Relaxed surfaces of Sb7Cd5In9Ni21 (P3)

Miller indices refer to the conventional cell with roughly a = 11.5 Å, c = 5.3 Å. A slab's termination, or an adsorbate's site, needn't be the most stable one. Unless it was free, the lattice is the bulk crystal's, which may come from another functional.

A (2-1-11) slab with S added as an adsorbate (15 Cd, 27 In, 63 Ni, 1 S and 21 Sb atoms), relaxed in r2SCAN with the first 65 atoms held:
127
Lattice="12.9033 0 0 -3.0096 12.5474 0 0 0 26.2805" pbc="T T F"
In 0.291 6.334 4.996
In 2.366 3.414 6.326
Cd 10.253 4.397 6.342
Sb 4.808 5.826 6.385
Ni 2.324 5.969 6.461
Ni -1.613 6.82 6.532
Sb 7.685 2.559 6.748
Ni 7.199 4.995 6.688
In 5.314 0.429 6.799
Cd 0.015 1.662 6.829
Ni -0.054 4.455 6.789
In 2.202 8.477 6.891
Sb 10.661 9.162 6.863
Ni 10.044 1.669 7.022
Ni 5.028 3.194 7.048
Sb 7.341 11.675 6.982
Ni 2.948 1.195 7.387
Ni 7.941 0.02 7.526
In 5.117 9.562 7.503
Ni 9.887 11.42 7.473
Cd 0.029 11.015 7.556
In 8.839 6.799 7.654
Ni 6.303 7.246 7.94
Ni 2.843 10.718 7.924
Ni 8.205 9.362 8.018
Ni -0.187 8.24 8.069
Ni 3.486 4.935 8.527
Sb 0.943 5.805 8.553
Ni 11.281 5.925 8.646
Cd 11.418 3.251 8.745
Ni 8.811 4.293 8.708
Ni 11.473 0.493 8.779
Ni 6.378 1.868 8.944
In 6.192 4.693 8.898
Ni 1.323 3.143 9.073
In 1.363 0.385 9.201
Sb 3.882 2.528 9.254
Cd 9.147 1.546 9.417
Ni 6.574 11.199 9.556
Ni 1.256 12.502 9.628
Sb 3.919 12.03 9.745
In 1.44 9.729 9.924
In 9.241 10.845 9.872
Sb 6.79 8.611 10.026
Ni 4.131 9.367 10.215
Ni -1.013 10.542 10.17
Ni 1.965 7.179 10.347
Ni 9.357 8.043 10.258
In 4.525 6.57 10.463
Cd -0.664 7.735 10.513
Ni -0.434 4.904 10.677
Sb 9.968 5.502 10.719
Ni 7.361 6.014 10.804
Cd 2.372 4.614 11.044
In 7.612 3.307 11.06
Ni 5.183 4.192 11.24
Ni 2.523 1.77 11.328
Sb 0.01 2.439 11.26
Ni 10.318 2.944 11.428
In 10.637 0.204 11.592
Cd 5.414 1.412 11.623
Ni -2.464 12.433 11.773
Ni 8.172 0.919 11.91
Ni 7.872 9.983 11.905
Ni 2.7 11.057 11.874
Sb 0.167 11.859 11.956
In 10.611 9.551 12.163
Ni 5.741 8.018 12.332
In 5.308 10.826 12.25
Sb 2.994 8.49 12.384
Ni 0.514 9.327 12.538
Cd 0.682 6.373 12.663
Ni 10.967 6.89 12.717
In 8.433 7.581 12.703
Ni 8.749 4.814 12.842
Ni 3.732 6.043 13.013
Ni 1.295 3.691 13.234
Sb 6.25 5.555 13.321
Ni 11.751 1.609 13.445
In 3.967 3.148 13.373
Ni 6.689 3.032 13.513
Cd 11.62 4.335 13.465
In 1.6 1.224 13.838
Sb 9.244 2.455 13.878
In 6.656 0.449 14.056
Ni -1.204 11.095 14.065
Sb 9.148 11.701 14.072
In 6.868 9.631 14.327
Ni 6.463 12.452 14.299
Cd 1.891 10.698 14.386
Ni 1.773 7.875 14.641
Sb -0.735 8.6 14.666
Ni 9.549 9.174 14.683
In 9.821 6.119 14.901
Cd 4.52 7.827 14.943
Ni 4.6 10.738 14.972
Sb 2.191 5.361 15.063
Ni 7.441 7.237 15.136
Ni 4.727 4.834 15.245
Ni -0.378 6.139 15.316
Ni 2.591 2.828 15.546
Ni 5.238 2.269 15.645
Ni 0.333 0.455 15.927
Ni 8.057 1.453 16.025
In 0.002 3.11 16.015
Ni 10.148 3.695 16.011
In 3.369 0.321 16.203
Cd 7.401 4.023 16.226
Ni 8.073 11.062 16.249
Ni 0.325 10.23 16.328
Ni 2.934 12.186 16.364
In 10.731 1.159 16.512
Ni 6.048 9.184 16.645
Ni 10.843 7.828 16.665
Cd 2.997 9.48 16.838
In -2.122 10.682 16.909
Ni 3.202 6.678 16.994
Ni 8.772 6.132 17.129
In 5.914 6.47 17.145
Sb 5.528 11.66 17.076
Sb 8.466 8.625 17.16
Ni 0.987 5.256 17.275
Cd 0.679 7.848 17.372
In 4.075 3.707 17.508
Sb 11.316 5.428 17.581
Sb 6.279 1.575 17.883
S 2.623 5.382 18.696

A (2-1-11) slab with S added as an adsorbate (15 Cd, 27 In, 63 Ni, 1 S and 21 Sb atoms), relaxed in r2SCAN with the first 65 atoms held:
127
Lattice="12.9033 0 0 -3.0096 12.5474 0 0 0 26.2805" pbc="T T F"
In 0.291 6.334 4.996
In 2.366 3.414 6.326
Cd 10.253 4.397 6.342
Sb 4.808 5.826 6.385
Ni 2.324 5.969 6.461
Ni -1.613 6.82 6.532
Sb 7.685 2.559 6.748
Ni 7.199 4.995 6.688
In 5.314 0.429 6.799
Cd 0.015 1.662 6.829
Ni -0.054 4.455 6.789
In 2.202 8.477 6.891
Sb 10.661 9.162 6.863
Ni 10.044 1.669 7.022
Ni 5.028 3.194 7.048
Sb 7.341 11.675 6.982
Ni 2.948 1.195 7.387
Ni 7.941 0.02 7.526
In 5.117 9.562 7.503
Ni 9.887 11.42 7.473
Cd 0.029 11.015 7.556
In 8.839 6.799 7.654
Ni 6.303 7.246 7.94
Ni 2.843 10.718 7.924
Ni 8.205 9.362 8.018
Ni -0.187 8.24 8.069
Ni 3.486 4.935 8.527
Sb 0.943 5.805 8.553
Ni 11.281 5.925 8.646
Cd 11.418 3.251 8.745
Ni 8.811 4.293 8.708
Ni 11.473 0.493 8.779
Ni 6.378 1.868 8.944
In 6.192 4.693 8.898
Ni 1.323 3.143 9.073
In 1.363 0.385 9.201
Sb 3.882 2.528 9.254
Cd 9.147 1.546 9.417
Ni 6.574 11.199 9.556
Ni 1.256 12.502 9.628
Sb 3.919 12.03 9.745
In 1.44 9.729 9.924
In 9.241 10.845 9.872
Sb 6.79 8.611 10.026
Ni 4.131 9.367 10.215
Ni -1.013 10.542 10.17
Ni 1.965 7.179 10.347
Ni 9.357 8.043 10.258
In 4.525 6.57 10.463
Cd -0.664 7.735 10.513
Ni -0.434 4.904 10.677
Sb 9.968 5.502 10.719
Ni 7.361 6.014 10.804
Cd 2.372 4.614 11.044
In 7.612 3.307 11.06
Ni 5.183 4.192 11.24
Ni 2.523 1.77 11.328
Sb 0.01 2.439 11.26
Ni 10.318 2.944 11.428
In 10.637 0.204 11.592
Cd 5.414 1.412 11.623
Ni -2.464 12.433 11.773
Ni 8.172 0.919 11.91
Ni 7.872 9.983 11.905
Ni 2.7 11.057 11.874
Sb 0.147 11.877 11.947
In 10.6 9.559 12.167
In 5.317 10.821 12.232
Ni 5.723 8.03 12.297
Sb 3.019 8.512 12.407
Ni 0.47 9.327 12.476
Cd 0.673 6.362 12.646
Ni 10.947 6.909 12.712
In 8.404 7.569 12.708
Ni 8.747 4.8 12.843
Ni 3.692 6.073 13.035
Ni 1.348 3.745 13.267
Sb 6.223 5.557 13.312
Ni 11.781 1.597 13.442
In 3.973 3.157 13.395
Ni 6.694 3.02 13.513
Cd 11.634 4.327 13.473
Sb 9.251 2.403 13.844
In 1.586 1.268 13.862
In 6.684 0.362 14.009
Sb 9.109 11.66 14.039
Ni -1.207 11.136 14.109
In 6.812 9.555 14.318
Cd 1.763 10.754 14.344
Ni 6.383 12.354 14.337
Ni 1.721 7.92 14.525
Sb -0.758 8.593 14.655
Ni 9.512 9.131 14.68
In 9.789 6.131 14.892
Ni 4.471 10.545 14.954
Sb 2.159 5.424 15.128
Ni 7.37 7.168 15.192
Cd 4.424 7.687 15.179
Ni 4.747 4.85 15.259
Ni -0.43 6.157 15.294
Ni 5.343 2.186 15.561
Ni 2.644 2.855 15.598
Ni 0.255 0.444 15.888
Ni 10.235 3.703 15.903
Ni 8.039 1.436 15.984
In 0.05 3.116 16.069
Cd 7.47 4.015 16.129
In 3.359 0.339 16.201
Ni 8.046 11.047 16.223
Ni 0.231 10.236 16.315
Ni 2.909 12.198 16.328
In 10.712 1.171 16.497
Ni 6.055 9.154 16.638
Ni 10.795 7.841 16.653
Cd 2.79 9.534 16.786
In -2.189 10.697 16.91
Sb 5.518 11.622 16.931
Ni 8.759 6.12 17.147
Ni 3.482 5.927 17.245
Sb 8.439 8.614 17.172
Ni 0.916 5.304 17.318
In 6.022 6.346 17.319
In 4.27 3.561 17.516
Sb 11.27 5.432 17.574
Cd 0.467 7.984 17.601
Sb 6.35 1.53 17.895
S 2.083 6.366 18.8

A (2-1-11) slab with S added as an adsorbate (15 Cd, 27 In, 63 Ni, 1 S and 21 Sb atoms), relaxed in r2SCAN with the first 64 atoms held:
127
Lattice="12.9033 0 0 -3.0096 12.5474 0 0 0 26.2805" pbc="T T F"
In 3.39 4.251 5.838
Sb 11.356 5.324 6.185
Cd 0.732 7.568 6.292
In 5.86 6.278 6.447
Ni 8.917 6.173 6.523
Sb 8.394 8.6 6.517
Ni 1 4.967 6.575
Ni 3.217 6.664 6.808
In -2.286 10.573 6.832
Ni 10.923 7.835 7.009
Cd 2.931 9.381 7.006
Ni 5.94 9.087 7.115
Sb 5.244 11.526 7.242
Ni 0.139 9.912 7.296
In 2.989 0.011 7.413
In 10.638 1.104 7.353
Ni 7.915 10.997 7.574
Ni 2.757 12.307 7.565
Sb 5.401 2.29 7.668
Cd 7.705 4.193 7.711
Ni 0.224 0.3 7.943
In 0.055 2.978 7.939
Ni 10.356 3.657 8.02
Ni 7.951 1.468 8.055
Ni 2.809 2.753 8.096
Ni 7.439 7.14 8.422
Ni 4.784 4.674 8.545
Ni -0.39 5.992 8.465
Sb 2.23 5.334 8.682
In 9.843 6.18 8.823
Cd 4.638 7.537 8.787
Ni 9.531 9.011 9.018
Ni 1.822 7.868 9.134
Sb -0.719 8.447 9.123
Cd 1.598 10.685 9.285
In 6.824 9.487 9.428
Ni 4.259 10.089 9.449
Ni -1.252 10.953 9.538
Ni 4.292 0.905 9.626
Ni 6.426 12.277 9.582
Sb 9.084 11.521 9.77
In 6.744 0.091 9.872
In 1.642 1.207 9.924
Sb 9.223 2.393 10.051
Ni 11.878 1.562 10.24
Ni 6.56 2.865 10.169
In 3.82 3.29 10.524
Ni 1.218 3.718 10.476
Cd 11.532 4.443 10.456
Sb 6.187 5.514 10.582
Ni 3.637 6.029 10.757
Ni 8.732 4.871 10.862
Ni 10.931 7.002 11.036
In 8.39 7.58 11.035
Cd 0.719 6.366 11.101
Sb 3.026 8.551 11.29
Ni 0.456 9.305 11.318
Ni 5.639 8.113 11.432
In -2.283 9.561 11.582
In 5.414 10.801 11.673
Sb 0.176 11.86 11.755
Ni 8.172 0.919 11.871
Ni 7.872 9.983 11.875
Ni 2.7 11.057 11.907
Ni -2.465 12.353 11.984
Cd 5.412 1.37 12.198
In 10.691 0.162 12.328
Ni 10.297 2.873 12.314
Sb 0.077 2.457 12.393
Ni 2.56 1.791 12.469
In 7.451 3.325 12.728
Cd 2.736 4.653 12.781
Ni 7.331 6.026 12.827
Ni -0.556 4.814 13.015
Sb 9.873 5.461 13.049
Ni 4.644 6.697 13.138
Ni 2.166 7.209 13.267
Cd -0.755 7.768 13.358
Ni 9.22 7.932 13.498
Ni 4.105 9.302 13.496
Ni -0.994 10.588 13.567
Sb 6.621 8.378 13.87
In 1.381 9.616 13.948
In 9.229 10.58 14.008
Sb 3.818 11.727 14.137
Ni 1.168 12.326 14.162
Cd 8.99 1.438 14.331
Ni 6.492 10.996 14.273
In 1.216 0.371 14.526
Ni 1.322 3.134 14.628
Sb 3.834 2.369 14.651
In 5.867 5.032 14.687
Ni 11.349 0.318 14.938
Ni 6.233 1.538 14.88
Cd 11.268 3.165 14.869
Ni 8.539 4.338 14.949
Sb 0.862 5.731 14.97
Ni 11.194 5.993 15.108
Ni 10.747 8.863 15.336
Ni 3.372 4.815 15.351
In 3.6 7.577 15.471
Ni 7.963 9.401 15.978
Ni 2.773 10.171 16.013
In 8.805 6.897 16.096
Cd -0.372 10.883 16.226
Ni 6.212 7.384 16.276
Ni 4.847 12.477 16.302
Ni 9.845 11.341 16.367
Ni 2.738 1.056 16.486
In 5.275 9.779 16.648
Ni 9.954 1.74 16.693
Ni 5.126 3.323 16.718
Ni -0.174 4.323 16.719
Cd -0.146 1.601 16.865
Sb 7.6 2.589 16.851
Ni 7.096 5.051 16.882
In 2.202 12.498 16.904
Sb 7.361 11.816 16.968
Ni 2.141 6.048 17.148
Ni -1.476 7.187 17.11
In 0.999 8.429 17.118
Cd 10.176 4.516 17.224
In 2.116 3.478 17.388
Sb 4.712 5.721 17.631
Sb 10.087 9.237 17.713
S 4.009 1.897 18.166
In 0.015 5.928 18.712

A (2-1-11) slab (15 Cd, 27 In, 63 Ni and 21 Sb atoms), relaxed in r2SCAN with the first 65 atoms held:
126
Lattice="12.9033 0 0 -3.0096 12.5474 0 0 0 26.2805" pbc="T T F"
In 0.291 6.334 4.996
In 2.366 3.414 6.326
Cd 10.253 4.397 6.342
Sb 4.808 5.826 6.385
Ni 2.324 5.969 6.461
Ni -1.613 6.82 6.532
Sb 7.685 2.559 6.748
Ni 7.199 4.995 6.688
In 5.314 0.429 6.799
Cd 0.015 1.662 6.829
Ni -0.054 4.455 6.789
In 2.202 8.477 6.891
Sb 10.661 9.162 6.863
Ni 10.044 1.669 7.022
Ni 5.028 3.194 7.048
Sb 7.341 11.675 6.982
Ni 2.948 1.195 7.387
Ni 7.941 0.02 7.526
In 5.117 9.562 7.503
Ni 9.887 11.42 7.473
Cd 0.029 11.015 7.556
In 8.839 6.799 7.654
Ni 6.303 7.246 7.94
Ni 2.843 10.718 7.924
Ni 8.205 9.362 8.018
Ni -0.187 8.24 8.069
Ni 3.486 4.935 8.527
Sb 0.943 5.805 8.553
Ni 11.281 5.925 8.646
Cd 11.418 3.251 8.745
Ni 8.811 4.293 8.708
Ni 11.473 0.493 8.779
Ni 6.378 1.868 8.944
In 6.192 4.693 8.898
Ni 1.323 3.143 9.073
In 1.363 0.385 9.201
Sb 3.882 2.528 9.254
Cd 9.147 1.546 9.417
Ni 6.574 11.199 9.556
Ni 1.256 12.502 9.628
Sb 3.919 12.03 9.745
In 1.44 9.729 9.924
In 9.241 10.845 9.872
Sb 6.79 8.611 10.026
Ni 4.131 9.367 10.215
Ni -1.013 10.542 10.17
Ni 1.965 7.179 10.347
Ni 9.357 8.043 10.258
In 4.525 6.57 10.463
Cd -0.664 7.735 10.513
Ni -0.434 4.904 10.677
Sb 9.968 5.502 10.719
Ni 7.361 6.014 10.804
Cd 2.372 4.614 11.044
In 7.612 3.307 11.06
Ni 5.183 4.192 11.24
Ni 2.523 1.77 11.328
Sb 0.01 2.439 11.26
Ni 10.318 2.944 11.428
In 10.637 0.204 11.592
Cd 5.414 1.412 11.623
Ni -2.464 12.433 11.773
Ni 8.172 0.919 11.91
Ni 7.872 9.983 11.905
Ni 2.7 11.057 11.874
Sb 0.174 11.867 11.955
In -2.274 9.519 12.17
Ni 5.744 8.057 12.29
In 5.316 10.825 12.291
Sb 2.989 8.512 12.366
Cd 0.633 6.412 12.649
Ni 10.895 6.85 12.629
Ni 0.512 9.366 12.554
In 8.413 7.587 12.741
Ni 8.78 4.816 12.865
Ni 3.783 6.104 12.959
Ni 1.262 3.63 13.213
Sb 6.274 5.532 13.237
In 3.965 3.177 13.417
Ni 11.785 1.62 13.456
Ni 6.696 3.009 13.528
Cd 11.623 4.353 13.479
In 1.633 1.189 13.874
Sb 9.258 2.454 13.883
Ni -1.234 11.099 14.02
Sb 9.118 11.669 14.031
In 6.662 0.446 14.077
Ni 6.491 12.452 14.287
In 6.913 9.537 14.365
Cd 1.941 10.693 14.431
Ni 1.828 7.878 14.596
Ni 9.635 9.192 14.698
Sb -0.63 8.708 14.772
Sb 2.21 5.353 14.906
In 9.88 6.185 14.894
Cd 4.584 7.849 14.897
Ni 4.669 10.731 15.003
Ni 4.831 5.042 15.227
Ni 7.317 6.947 15.246
Ni -0.316 6.234 15.284
Ni 2.54 2.811 15.61
Ni 5.163 2.487 15.697
Ni 0.259 0.39 15.9
Ni 8.049 1.493 16.02
In -0.033 3.041 15.972
Ni 10.143 3.731 16.018
Cd 7.39 4.141 16.176
Ni 8.103 11.03 16.242
In 3.458 0.373 16.265
Ni 3.005 12.2 16.415
In 10.709 1.156 16.527
Ni 0.437 10.271 16.458
Ni 10.919 7.832 16.684
Ni 6.066 9.207 16.698
Ni 3.219 6.636 16.805
Cd 3.084 9.445 16.871
In -2.071 10.685 16.938
Ni 1.155 5.053 17.101
Ni 8.952 6.072 17.148
Sb 8.492 8.543 17.086
Sb 5.554 11.697 17.104
In 5.779 6.563 17.338
Cd 0.835 7.709 17.383
In 3.729 4.094 17.492
Sb 11.467 5.41 17.555
Sb 6.213 1.728 17.81
